Relaxed structures: Au2HgGeTe4

A uniaxial stress strained Au2HgGeTe4 along [100]. Positive strain is tensile. Indices refer to the conventional cell of the ordered crystal (I-42m). The atoms and the rest of the lattice relaxed, so that the only stress is the imposed one.

Au2HgGeTe4 (I-42m), -1% uniaxial strain along [100], relaxed in r2SCAN:
{"group": "I222", "cell": {"a": 6.331, "b": 6.414, "c": 12.463}, "sites": [["Au", "4j", 0, 0.5, 0.2512], ["Ge", "2c", 0, 0, 0.5], ["Hg", "2a", 0, 0, 0], ["Te", "8k", 0.2356, 0.2343, 0.6285]]}

Au2HgGeTe4 (I-42m), -1% uniaxial strain along [100], relaxed in PBEsol:
{"group": "I222", "cell": {"a": 6.287, "b": 6.372, "c": 12.357}, "sites": [["Au", "4j", 0, 0.5, 0.2505], ["Ge", "2c", 0, 0, 0.5], ["Hg", "2a", 0, 0, 0], ["Te", "8k", 0.2379, 0.2373, 0.6297]]}

Au2HgGeTe4 (I-42m), -1% uniaxial strain along [100], relaxed in HSE06:
{"group": "I222", "cell": {"a": 6.302, "b": 6.389, "c": 12.523}, "sites": [["Au", "4j", 0, 0.5, 0.2515], ["Ge", "2c", 0, 0, 0.5], ["Hg", "2a", 0, 0, 0], ["Te", "8k", 0.235, 0.2334, 0.6271]]}

Au2HgGeTe4 (I-42m), -0.5% uniaxial strain along [100], relaxed in r2SCAN:
{"group": "I222", "cell": {"a": 6.363, "b": 6.404, "c": 12.43}, "sites": [["Au", "4j", 0, 0.5, 0.2506], ["Ge", "2c", 0, 0, 0.5], ["Hg", "2a", 0, 0, 0], ["Te", "8k", 0.2352, 0.2346, 0.6286]]}

Au2HgGeTe4 (I-42m), -0.5% uniaxial strain along [100], relaxed in PBEsol:
{"group": "I222", "cell": {"a": 6.319, "b": 6.361, "c": 12.324}, "sites": [["Au", "4j", 0, 0.5, 0.2503], ["Ge", "2c", 0, 0, 0.5], ["Hg", "2a", 0, 0, 0], ["Te", "8k", 0.2377, 0.2374, 0.6298]]}

Au2HgGeTe4 (I-42m), -0.5% uniaxial strain along [100], relaxed in HSE06:
{"group": "I222", "cell": {"a": 6.334, "b": 6.378, "c": 12.494}, "sites": [["Au", "4j", 0, 0.5, 0.2507], ["Ge", "2c", 0, 0, 0.5], ["Hg", "2a", 0, 0, 0], ["Te", "8k", 0.2345, 0.2338, 0.6272]]}

Au2HgGeTe4 (I-42m), +0.5% uniaxial strain along [100], relaxed in r2SCAN:
{"group": "I222", "cell": {"a": 6.385, "b": 6.427, "c": 12.362}, "sites": [["Au", "4j", 0, 0.5, 0.2505], ["Ge", "2c", 0, 0, 0.5], ["Hg", "2a", 0, 0, 0], ["Te", "8k", 0.235, 0.2345, 0.3712]]}

Au2HgGeTe4 (I-42m), +0.5% uniaxial strain along [100], relaxed in PBEsol:
{"group": "I222", "cell": {"a": 6.34, "b": 6.382, "c": 12.259}, "sites": [["Au", "4j", 0, 0.5, 0.2503], ["Ge", "2c", 0, 0, 0.5], ["Hg", "2a", 0, 0, 0], ["Te", "8k", 0.2376, 0.2373, 0.3701]]}

Au2HgGeTe4 (I-42m), +0.5% uniaxial strain along [100], relaxed in HSE06:
{"group": "I222", "cell": {"a": 6.357, "b": 6.397, "c": 12.436}, "sites": [["Au", "4j", 0, 0.5, 0.2505], ["Ge", "2c", 0, 0, 0.5], ["Hg", "2a", 0, 0, 0], ["Te", "8k", 0.2343, 0.2337, 0.3727]]}

Au2HgGeTe4 (I-42m), +1% uniaxial strain along [100], relaxed in r2SCAN:
{"group": "I222", "cell": {"a": 6.376, "b": 6.459, "c": 12.328}, "sites": [["Au", "4j", 0, 0.5, 0.251], ["Ge", "2c", 0, 0, 0.5], ["Hg", "2a", 0, 0, 0], ["Te", "8k", 0.2352, 0.2342, 0.3711]]}

Au2HgGeTe4 (I-42m), +1% uniaxial strain along [100], relaxed in PBEsol:
{"group": "I222", "cell": {"a": 6.329, "b": 6.414, "c": 12.227}, "sites": [["Au", "4j", 0, 0.5, 0.2506], ["Ge", "2c", 0, 0, 0.5], ["Hg", "2a", 0, 0, 0], ["Te", "8k", 0.2377, 0.2371, 0.37]]}

Au2HgGeTe4 (I-42m), +1% uniaxial strain along [100], relaxed in HSE06:
{"group": "I222", "cell": {"a": 6.346, "b": 6.429, "c": 12.407}, "sites": [["Au", "4j", 0, 0.5, 0.2511], ["Ge", "2c", 0, 0, 0.5], ["Hg", "2a", 0, 0, 0], ["Te", "8k", 0.2345, 0.2334, 0.3726]]}

Au2HgGeTe4 (I-42m), +1% uniaxial strain along [100], relaxed in HISS:
{"group": "I222", "cell": {"a": 6.3, "b": 6.384, "c": 12.369}, "sites": [["Au", "4j", 0, 0.5, 0.2508], ["Ge", "2c", 0, 0, 0.5], ["Hg", "2a", 0, 0, 0], ["Te", "8k", 0.2342, 0.2334, 0.3735]]}

Au2HgGeTe4 (I-42m), +1% uniaxial strain along [100], other dimensions held, relaxed in r2SCAN:
{"group": "I222", "cell": {"a": 6.395, "b": 6.459, "c": 12.396}, "sites": [["Au", "4j", 0, 0.5, 0.2504], ["Ge", "2c", 0, 0, 0.5], ["Hg", "2a", 0, 0, 0], ["Te", "8k", 0.2348, 0.2344, 0.3711]]}

Au2HgGeTe4 (I-42m), +1% uniaxial strain along [100], other dimensions held, relaxed in PBEsol:
{"group": "I222", "cell": {"a": 6.35, "b": 6.414, "c": 12.291}, "sites": [["Au", "4j", 0, 0.5, 0.2504], ["Ge", "2c", 0, 0, 0.5], ["Hg", "2a", 0, 0, 0], ["Te", "8k", 0.2376, 0.2372, 0.3699]]}

Au2HgGeTe4 (I-42m), +1% uniaxial strain along [100], other dimensions held, relaxed in HSE06:
{"group": "I222", "cell": {"a": 6.366, "b": 6.429, "c": 12.469}, "sites": [["Au", "4j", 0, 0.5, 0.2504], ["Ge", "2c", 0, 0, 0.5], ["Hg", "2a", 0, 0, 0], ["Te", "8k", 0.2341, 0.2336, 0.3726]]}
